Relaxed surfaces of RuZnMg3Ir6P6 (R-3m)

Miller indices refer to the conventional cell with roughly a = 11.0 Å, c = 6.8 Å. A slab's termination, or an adsorbate's site, needn't be the most stable one. Unless it was free, the lattice is the bulk crystal's, which may come from another functional.

A (10-10) slab with O added as an adsorbate (18 Ir, 9 Mg, 1 O, 18 P, 3 Ru and 3 Zn atoms), relaxed in RPBE with the first 33 atoms held:
52
Lattice="6.9181 0 0 0 11.2242 0 0 0 24.1405" pbc="T T F"
Mg 3.454 2.636 6.071
P 2.951 11.131 6.314
P 0.876 3.791 6.748
P 0.915 7.481 6.728
Ir 1.137 1.503 6.919
Ir 1.104 9.767 6.976
Mg 5.675 0.012 7.063
Ir 5.706 3.046 7.447
Zn 5.863 5.635 7.409
Ir 5.802 8.205 7.569
Ru 2.165 5.606 7.828
Ir 3.546 9.813 8.297
Ir 3.504 1.328 8.445
P 3.744 7.387 8.539
P 3.741 3.877 8.623
P 1.401 0.034 8.752
Mg 1.164 2.806 9.284
Mg 1.165 8.414 9.272
P 5.452 1.764 9.728
P 0.853 5.615 9.698
P 5.435 9.486 9.74
Ir 5.767 4.219 9.971
Ir 5.713 7.018 10.035
Ru 0 0.021 10.82
Ir 3.459 2.792 10.82
Mg 3.459 5.65 10.82
Ir 3.459 8.556 10.82
Zn 3.459 11.219 10.82
Ir 1.205 7.018 11.606
Ir 1.151 4.219 11.669
P 1.466 1.764 11.912
P 6.065 5.615 11.943
P 1.483 9.486 11.901
Mg 5.732 2.863 12.353
Mg 5.746 8.402 12.386
P 5.513 0.011 12.864
P 3.153 3.891 13.063
P 3.162 7.42 13.111
Ir 3.4 1.422 13.266
Ir 3.402 9.887 13.272
Ru 4.787 5.616 13.794
Ir 1.125 8.256 14.057
Ir 1.175 3.126 14.277
Zn 1.016 5.682 14.335
Ir 5.925 1.494 14.589
Mg 1.282 11.193 14.612
Ir 5.799 9.787 14.685
P 6.023 7.499 14.914
P 5.945 3.832 14.963
P 4.017 0.052 15.259
Mg 3.456 2.797 15.726
O 5.068 3.873 16.314

A (10-10) slab with CO added as an adsorbate (1 C, 18 Ir, 9 Mg, 1 O, 18 P, 3 Ru and 3 Zn atoms), relaxed in RPBE with the first 33 atoms held:
53
Lattice="6.9181 0 0 0 11.2242 0 0 0 24.1405" pbc="T T F"
Mg 3.454 2.636 6.071
P 2.951 11.131 6.314
P 0.876 3.791 6.748
P 0.915 7.481 6.728
Ir 1.137 1.503 6.919
Ir 1.104 9.767 6.976
Mg 5.675 0.012 7.063
Ir 5.706 3.046 7.447
Zn 5.863 5.635 7.409
Ir 5.802 8.205 7.569
Ru 2.165 5.606 7.828
Ir 3.546 9.813 8.297
Ir 3.504 1.328 8.445
P 3.744 7.387 8.539
P 3.741 3.877 8.623
P 1.401 0.034 8.752
Mg 1.164 2.806 9.284
Mg 1.165 8.414 9.272
P 5.452 1.764 9.728
P 0.853 5.615 9.698
P 5.435 9.486 9.74
Ir 5.767 4.219 9.971
Ir 5.713 7.018 10.035
Ru 0 0.021 10.82
Ir 3.459 2.792 10.82
Mg 3.459 5.65 10.82
Ir 3.459 8.556 10.82
Zn 3.459 11.219 10.82
Ir 1.205 7.018 11.606
Ir 1.151 4.219 11.669
P 1.466 1.764 11.912
P 6.065 5.615 11.943
P 1.483 9.486 11.901
Mg 5.782 8.434 12.327
Mg 5.747 2.798 12.354
P 5.539 0.02 12.868
P 3.174 3.848 13.009
P 3.185 7.328 13.055
Ir 3.424 1.258 13.164
Ir 3.316 9.752 13.373
Ru 4.747 5.583 13.793
Ir 1.222 2.962 14.164
Zn 1.017 5.534 14.218
Ir 1.274 8.059 14.349
Ir 5.792 9.708 14.629
Mg 1.235 11.217 14.559
Ir 5.791 1.445 14.714
P 5.892 7.439 14.842
P 6.057 3.744 14.884
P 3.985 11.096 15.314
Mg 3.492 2.625 15.523
C 1.789 8.139 16.125
O 2.113 8.137 17.245

A (10-10) slab with CO added as an adsorbate (1 C, 18 Ir, 9 Mg, 1 O, 18 P, 3 Ru and 3 Zn atoms), relaxed in RPBE with the first 33 atoms held:
53
Lattice="6.9181 0 0 0 11.2242 0 0 0 24.1405" pbc="T T F"
Mg 3.454 2.636 6.071
P 2.951 11.131 6.314
P 0.876 3.791 6.748
P 0.915 7.481 6.728
Ir 1.137 1.503 6.919
Ir 1.104 9.767 6.976
Mg 5.675 0.012 7.063
Ir 5.706 3.046 7.447
Zn 5.863 5.635 7.409
Ir 5.802 8.205 7.569
Ru 2.165 5.606 7.828
Ir 3.546 9.813 8.297
Ir 3.504 1.328 8.445
P 3.744 7.387 8.539
P 3.741 3.877 8.623
P 1.401 0.034 8.752
Mg 1.164 2.806 9.284
Mg 1.165 8.414 9.272
P 5.452 1.764 9.728
P 0.853 5.615 9.698
P 5.435 9.486 9.74
Ir 5.767 4.219 9.971
Ir 5.713 7.018 10.035
Ru 0 0.021 10.82
Ir 3.459 2.792 10.82
Mg 3.459 5.65 10.82
Ir 3.459 8.556 10.82
Zn 3.459 11.219 10.82
Ir 1.205 7.018 11.606
Ir 1.151 4.219 11.669
P 1.466 1.764 11.912
P 6.065 5.615 11.943
P 1.483 9.486 11.901
Mg 5.752 2.787 12.369
Mg 5.746 8.43 12.38
P 5.505 0.03 12.896
P 3.159 3.835 13.033
P 3.142 7.401 13.137
Ir 3.417 1.321 13.203
Ir 3.357 9.803 13.364
Ir 1.171 2.965 14.131
Zn 0.929 5.614 14.136
Ru 4.667 5.589 14.062
Ir 1.071 8.215 14.055
Mg 1.215 11.219 14.571
Ir 5.779 9.778 14.695
Ir 5.732 1.48 14.764
P 6.111 3.721 14.979
P 6.023 7.526 15.01
P 3.907 11.122 15.357
Mg 3.369 2.585 15.653
C 3.832 5.243 15.67
O 3.38 4.689 16.628

A (10-10) slab (18 Ir, 9 Mg, 18 P, 3 Ru and 3 Zn atoms), relaxed in RPBE with the first 33 atoms held:
51
Lattice="6.9181 0 0 0 11.2242 0 0 0 24.1405" pbc="T T F"
Mg 3.454 2.636 6.071
P 2.951 11.131 6.314
P 0.876 3.791 6.748
P 0.915 7.481 6.728
Ir 1.137 1.503 6.919
Ir 1.104 9.767 6.976
Mg 5.675 0.012 7.063
Ir 5.706 3.046 7.447
Zn 5.863 5.635 7.409
Ir 5.802 8.205 7.569
Ru 2.165 5.606 7.828
Ir 3.546 9.813 8.297
Ir 3.504 1.328 8.445
P 3.744 7.387 8.539
P 3.741 3.877 8.623
P 1.401 0.034 8.752
Mg 1.164 2.806 9.284
Mg 1.165 8.414 9.272
P 5.452 1.764 9.728
P 0.853 5.615 9.698
P 5.435 9.486 9.74
Ir 5.767 4.219 9.971
Ir 5.713 7.018 10.035
Ru 0 0.021 10.82
Ir 3.459 2.792 10.82
Mg 3.459 5.65 10.82
Ir 3.459 8.556 10.82
Zn 3.459 11.219 10.82
Ir 1.205 7.018 11.606
Ir 1.151 4.219 11.669
P 1.466 1.764 11.912
P 6.065 5.615 11.943
P 1.483 9.486 11.901
Mg 5.751 2.811 12.358
Mg 5.75 8.41 12.371
P 5.519 0.033 12.886
P 3.176 3.879 13.018
P 3.172 7.387 13.102
Ir 3.415 1.327 13.195
Ir 3.373 9.814 13.341
Ru 4.751 5.606 13.812
Ir 1.118 8.206 14.074
Ir 1.218 3.048 14.196
Zn 1.05 5.637 14.243
Mg 1.247 0.011 14.585
Ir 5.785 1.503 14.717
Ir 5.817 9.769 14.662
P 6.043 3.791 14.893
P 6.004 7.483 14.914
P 3.971 11.136 15.325
Mg 3.475 2.648 15.562

A (01-12) slab with O added as an adsorbate (18 Ir, 9 Mg, 1 O, 18 P, 3 Ru and 3 Zn atoms), relaxed in RPBE with the first 33 atoms held:
52
Lattice="6.8784 0 0 0 11.2242 0 0 0 24.1966" pbc="T T F"
Mg 3.423 2.627 6.062
P 2.961 11.13 6.335
P 0.855 3.765 6.732
P 0.867 7.528 6.73
Ir 1.121 1.475 6.932
Zn 5.664 0.035 7.036
Ir 1.056 9.827 7.005
Ir 5.679 2.965 7.46
Mg 5.905 5.653 7.515
Ir 5.761 8.333 7.658
Ru 2.114 5.612 7.792
Ir 3.481 1.361 8.444
Ir 3.488 9.838 8.354
P 3.714 7.384 8.545
P 3.72 3.876 8.594
P 1.427 0.03 8.809
Mg 1.165 2.794 9.29
Mg 1.151 8.399 9.29
P 0.853 5.59 9.706
P 5.412 1.756 9.758
P 5.392 9.477 9.786
Ir 5.753 4.183 9.979
Ir 5.635 6.957 10.081
Ru 0 0.009 10.848
Ir 3.439 2.876 10.848
Zn 3.439 5.613 10.848
Ir 3.439 8.472 10.848
Mg 3.439 11.222 10.848
Ir 1.243 6.957 11.616
Ir 1.125 4.183 11.718
P 1.466 1.756 11.939
P 1.487 9.477 11.911
P 6.025 5.59 11.991
Mg 5.707 2.811 12.393
Mg 5.713 8.369 12.416
P 5.476 0.014 12.868
P 3.172 3.859 13.134
P 3.168 7.374 13.142
Ir 3.391 1.365 13.274
Ir 3.362 9.841 13.378
Ru 4.769 5.605 13.901
Ir 1.112 8.333 14.026
Ir 1.199 2.977 14.235
Mg 0.991 5.65 14.183
Zn 1.17 0.015 14.587
Ir 5.781 1.479 14.716
Ir 5.82 9.781 14.708
P 6.012 3.764 14.953
P 6.028 7.493 14.98
P 4.046 11.165 15.244
Mg 3.214 2.331 15.859
O 3.279 0.396 16.549

A (01-12) slab with O added as an adsorbate (18 Ir, 9 Mg, 1 O, 18 P, 3 Ru and 3 Zn atoms), relaxed in RPBE with the first 33 atoms held:
52
Lattice="6.8784 0 0 0 11.2242 0 0 0 24.1966" pbc="T T F"
Mg 3.423 2.627 6.062
P 2.961 11.13 6.335
P 0.855 3.765 6.732
P 0.867 7.528 6.73
Ir 1.121 1.475 6.932
Zn 5.664 0.035 7.036
Ir 1.056 9.827 7.005
Ir 5.679 2.965 7.46
Mg 5.905 5.653 7.515
Ir 5.761 8.333 7.658
Ru 2.114 5.612 7.792
Ir 3.481 1.361 8.444
Ir 3.488 9.838 8.354
P 3.714 7.384 8.545
P 3.72 3.876 8.594
P 1.427 0.03 8.809
Mg 1.165 2.794 9.29
Mg 1.151 8.399 9.29
P 0.853 5.59 9.706
P 5.412 1.756 9.758
P 5.392 9.477 9.786
Ir 5.753 4.183 9.979
Ir 5.635 6.957 10.081
Ru 0 0.009 10.848
Ir 3.439 2.876 10.848
Zn 3.439 5.613 10.848
Ir 3.439 8.472 10.848
Mg 3.439 11.222 10.848
Ir 1.243 6.957 11.616
Ir 1.125 4.183 11.718
P 1.466 1.756 11.939
P 1.487 9.477 11.911
P 6.025 5.59 11.991
Mg 5.703 2.814 12.43
Mg 5.716 8.375 12.409
P 5.459 0.016 12.923
P 3.152 3.852 13.007
P 3.141 7.388 13.165
Ir 3.413 1.374 13.302
Ir 3.402 9.836 13.33
Ru 4.669 5.568 13.952
Ir 1.085 8.276 14.035
Ir 1.147 2.844 14.123
Zn 1.193 0.021 14.733
Ir 5.818 9.802 14.704
Ir 5.711 1.48 14.8
Mg 1.587 5.634 14.806
P 6.014 7.471 14.929
P 6.119 3.772 14.959
P 3.857 11.164 15.345
Mg 3.543 3.184 15.602
O 3.267 5.114 15.642
